Relaxed point defects in Mg2TiHfO6 (R3)

Each is one defect in a periodic cell, named by the atoms that it adds and removes. Nearby atoms may have rearranged, and its site needn't be the most stable one. Unless it was free, the lattice is the bulk crystal's, which may come from another functional.

One O vacancy (Hf8Mg16O47Ti8), relaxed in r2SCAN+U:
79
Lattice="5.1853 8.9812 0 5.1853 -8.9812 0 0 5.9874 -9.3131" pbc="T T T"
Mg 5.136 9.072 -9.058
Mg 5.187 0.004 -9.017
Mg 2.594 4.508 -9.01
Mg 7.766 4.494 -9.005
O 6.148 -1.606 -8.108
O 3.228 -0.081 -8.123
O 6.085 1.649 -8.106
O 3.574 2.863 -8.106
O 8.766 2.875 -8.108
O 5.897 4.394 -8.115
O 0.686 4.451 -8.112
O 3.46 6.196 -8.14
O 8.659 6.168 -8.112
O 3.285 8.949 -8.119
O 6.079 10.662 -8.119
Ti 5.174 -2.983 -7.277
Ti 2.577 1.488 -7.281
Ti 7.771 1.498 -7.27
Ti 5.159 5.92 -7.251
Hf 2.599 7.476 -6.653
Hf 5.181 2.973 -6.633
Hf 7.774 7.464 -6.607
Hf 5.179 11.982 -6.638
O 7.004 0.172 -5.852
O 4.113 1.457 -5.858
O 1.832 2.821 -5.851
O 1.534 5.976 -5.85
O 4.424 7.321 -5.855
O 6.976 9.143 -5.868
O 4.424 -1.67 -5.838
O 7.015 2.819 -5.839
O 4.43 4.626 -5.79
O 9.592 4.667 -5.843
O 6.738 5.969 -5.82
O 4.123 10.473 -5.847
Mg 5.192 -0.006 -4.959
Mg 2.593 4.485 -4.965
Mg 7.777 4.481 -4.956
Mg 5.171 8.976 -4.978
Mg 5.191 -2.998 -4.356
Mg 2.589 1.491 -4.366
Mg 7.779 1.492 -4.363
Mg 5.197 5.984 -4.366
O 6.182 -4.612 -3.456
O 3.585 -0.119 -3.452
O 8.767 -0.118 -3.452
O 0.695 1.449 -3.464
O 5.881 1.448 -3.453
O 3.287 5.945 -3.454
O 6.096 7.655 -3.456
O 3.298 -3.046 -3.438
O 6.09 -1.319 -3.445
O 3.498 3.158 -3.447
O 8.684 3.162 -3.444
O 6.189 4.367 -3.44
Ti 5.189 -5.989 -2.622
Ti 2.599 -1.497 -2.616
Ti 7.781 -1.5 -2.618
Ti 5.19 2.994 -2.627
Hf 5.185 0.005 -1.974
Hf 2.59 4.493 -1.985
Hf 7.78 4.496 -1.969
Hf 5.195 8.978 -1.998
O 4.431 -4.657 -1.183
O 7.004 -2.814 -1.198
O 4.127 -1.503 -1.188
O 1.837 -0.162 -1.201
O 7.01 -0.144 -1.168
O 4.425 1.686 -1.176
O 9.62 1.675 -1.201
O 1.539 2.984 -1.194
O 6.717 2.983 -1.174
O 4.432 4.355 -1.205
O 7.003 6.169 -1.187
O 4.117 7.492 -1.19
Mg 5.191 -2.989 -0.297
Mg 2.595 1.492 -0.304
Mg 7.837 1.505 -0.343
Mg 5.183 6.019 -0.307
